Relaxed structures: I4/mmm Pt2Si(112) on P-421c Pd4Se(100)

4 cells of Pt2Si(112) on 3 of Pd4Se(100), with [1-10] along [001]; the film is strained by +1.9% and −3.3% in the plane and +1.0% along its normal. The learned potential PET-MAD placed the film on the substrate, for up to three pairs of terminations. DFT then relaxed up to 6 Å on each side of the interface, with the rest of the substrate held and the rest of the film rigid, and the same atoms of each slab alone.

The strained slab of I4/mmm Pt2Si(112) alone (48 Pt and 24 Si atoms), relaxed in r2SCAN+rVV10:
72
Lattice="0 5.6772 0 -15.7651 0 0 0 0 24" pbc="T T F"
Si -14.128 1.02 6.864
Si -10.186 1.02 6.864
Si -6.245 1.02 6.864
Si -2.304 1.02 6.864
Pt -12.157 2.389 6.993
Pt -8.216 2.389 6.993
Pt -4.274 2.389 6.993
Pt -0.333 2.389 6.993
Pt -12.157 5.326 6.991
Pt -8.216 5.327 6.991
Pt -4.274 5.327 6.991
Pt -0.333 5.327 6.991
Si -12.156 3.859 8.897
Si -8.214 3.859 8.897
Si -4.273 3.859 8.897
Si -0.332 3.859 8.897
Pt -14.126 2.439 8.977
Pt -10.185 2.439 8.977
Pt -6.244 2.439 8.977
Pt -2.302 2.439 8.977
Pt -14.127 5.279 8.977
Pt -10.185 5.279 8.977
Pt -6.244 5.279 8.977
Pt -2.302 5.279 8.977
Si -14.124 1.02 10.968
Si -10.183 1.02 10.968
Si -6.242 1.02 10.968
Si -2.3 1.02 10.968
Pt -12.154 2.452 10.981
Pt -8.212 2.452 10.981
Pt -4.271 2.452 10.981
Pt -0.33 2.452 10.981
Pt -12.154 5.267 10.981
Pt -8.212 5.267 10.981
Pt -4.271 5.267 10.981
Pt -0.33 5.267 10.981
Pt -14.122 2.427 13.008
Pt -10.181 2.427 13.008
Pt -6.24 2.427 13.008
Pt -2.298 2.427 13.008
Si -12.155 3.859 13.02
Si -8.214 3.859 13.02
Si -4.273 3.859 13.02
Si -0.331 3.859 13.02
Pt -14.122 5.291 13.008
Pt -10.18 5.291 13.008
Pt -6.239 5.291 13.008
Pt -2.298 5.291 13.008
Pt -12.135 2.443 15.012
Pt -8.193 2.443 15.012
Pt -4.252 2.443 15.012
Pt -0.311 2.443 15.012
Pt -12.134 5.276 15.01
Pt -8.193 5.276 15.01
Pt -4.252 5.276 15.01
Pt -0.311 5.276 15.01
Si -14.108 1.022 15.111
Si -10.167 1.022 15.111
Si -6.226 1.022 15.111
Si -2.284 1.022 15.111
Pt -14.095 2.47 17.016
Pt -10.154 2.47 17.016
Pt -6.213 2.47 17.016
Pt -2.271 2.47 17.016
Pt -14.096 5.244 17.012
Pt -10.154 5.244 17.012
Pt -6.213 5.244 17.012
Pt -2.272 5.244 17.012
Si -12.126 3.86 17.11
Si -8.185 3.86 17.11
Si -4.244 3.86 17.11
Si -0.302 3.86 17.11

The interface (60 Pd, 48 Pt, 15 Se and 24 Si atoms), relaxed in r2SCAN+rVV10:
147
Lattice="0 5.6772 0 -15.7651 0 0 0 0 38.4" pbc="T T F"
Pd -11.921 4.692 7.21
Pd -6.666 4.692 7.21
Pd -1.411 4.692 7.21
Pd -11.243 2.062 7.76
Pd -5.988 2.062 7.76
Pd -0.733 2.062 7.76
Pd -13.73 1.083 7.916
Pd -8.475 1.083 7.916
Pd -3.22 1.083 7.916
Pd -14.329 3.742 8.177
Pd -9.074 3.742 8.177
Pd -3.819 3.742 8.177
Se -15.691 5.673 8.794
Se -10.436 5.673 8.794
Se -5.181 5.673 8.794
Pd -11.993 3.767 9.723
Pd -6.738 3.767 9.723
Pd -1.483 3.767 9.723
Pd -12.359 0.884 10.251
Pd -7.104 0.884 10.251
Pd -1.849 0.884 10.251
Pd -15.051 1.993 10.365
Pd -9.796 1.993 10.365
Pd -4.541 1.993 10.365
Pd -14.58 4.824 10.876
Pd -9.325 4.824 10.876
Pd -4.07 4.824 10.876
Se -13.157 2.839 11.62
Se -7.902 2.839 11.62
Se -2.647 2.839 11.62
Pd -11.728 4.797 12.276
Pd -6.473 4.797 12.276
Pd -1.218 4.797 12.276
Pd -11.184 1.958 12.819
Pd -5.929 1.958 12.819
Pd -0.674 1.958 12.819
Pd -13.812 0.88 13.011
Pd -8.557 0.88 13.011
Pd -3.302 0.88 13.011
Pd -14.355 3.719 13.555
Pd -9.1 3.719 13.555
Pd -3.845 3.719 13.555
Se -15.75 0.002 14.216
Se -10.511 0.02 14.224
Se -5.264 0.011 14.163
Pd -11.925 3.693 14.833
Pd -6.618 3.746 14.899
Pd -1.418 3.78 14.945
Pd -7.203 0.873 15.404
Pd -1.946 0.932 15.404
Pd -12.516 0.783 15.455
Pd -15.151 1.968 15.68
Pd -9.903 1.954 15.744
Pd -4.585 1.951 15.683
Pd -9.186 4.801 16.104
Pd -4.008 4.815 16.136
Pd -14.712 4.781 16.33
Se -13.128 2.767 16.728
Se -7.825 2.804 16.792
Se -2.584 2.858 16.846
Pd -11.556 4.664 17.364
Pd -6.496 4.885 17.582
Pd -1.623 5.036 17.678
Se -4.763 0.771 18.008
Pd -8.7 0.984 18.241
Pd -0.515 2.476 18.275
Pd -13.215 1.002 18.546
Pd -8.785 3.969 18.714
Se -15.514 0.232 18.804
Pd -3.954 3.862 18.806
Pd -13.899 3.876 18.889
Pd -6.472 2.339 19.041
Pd -11.03 2.575 19.006
Se -10.768 0.17 19.263
Pd -2.898 1.156 19.546
Si -6.828 3.839 20.853
Si -2.89 3.841 20.907
Pt -0.973 5.315 20.949
Pt -8.729 2.319 20.985
Pt -0.961 2.44 21.018
Pt -4.911 5.272 20.992
Pt -12.806 2.356 21.078
Pt -4.827 2.431 21.135
Si -10.74 3.65 21.102
Si -14.756 3.78 21.064
Pt -12.669 5.185 21.055
Pt -8.798 5.186 21.101
Si -12.734 0.936 23.01
Si -8.764 0.966 23.021
Si -4.846 0.951 23.013
Si -0.922 0.961 22.993
Pt -14.713 5.2 23.045
Pt -2.866 5.197 23.034
Pt -10.744 2.333 23.107
Pt -14.725 2.365 23.091
Pt -6.821 2.398 23.062
Pt -2.866 2.396 23.087
Pt -10.755 5.18 23.107
Pt -6.809 5.201 23.053
Pt -12.731 2.356 25.085
Pt -8.77 2.363 25.092
Pt -4.84 2.364 25.081
Pt -0.906 2.365 25.09
Si -14.703 3.796 25.082
Si -10.752 3.786 25.1
Si -6.801 3.794 25.071
Si -2.868 3.803 25.076
Pt -12.734 5.217 25.087
Pt -8.77 5.222 25.082
Pt -4.834 5.229 25.067
Pt -0.897 5.232 25.077
Si -12.721 0.955 27.123
Si -8.779 0.955 27.123
Si -4.838 0.955 27.123
Si -0.897 0.955 27.123
Pt -14.687 2.387 27.111
Pt -10.746 2.387 27.111
Pt -6.804 2.387 27.111
Pt -2.863 2.387 27.111
Pt -14.687 5.2 27.111
Pt -10.746 5.2 27.111
Pt -6.805 5.2 27.111
Pt -2.864 5.2 27.111
Pt -12.7 2.372 29.113
Pt -8.758 2.372 29.113
Pt -4.817 2.372 29.113
Pt -0.876 2.372 29.113
Pt -12.7 5.216 29.116
Pt -8.759 5.216 29.116
Pt -4.817 5.216 29.116
Pt -0.876 5.216 29.116
Si -14.674 3.795 29.214
Si -10.732 3.795 29.214
Si -6.791 3.795 29.214
Si -2.85 3.795 29.214
Pt -14.661 2.341 31.115
Pt -10.72 2.341 31.115
Pt -6.778 2.341 31.115
Pt -2.837 2.341 31.115
Pt -14.66 5.243 31.12
Pt -10.719 5.243 31.12
Pt -6.778 5.243 31.12
Pt -2.837 5.243 31.12
Si -12.692 0.956 31.214
Si -8.75 0.956 31.214
Si -4.809 0.956 31.214
Si -0.868 0.956 31.214
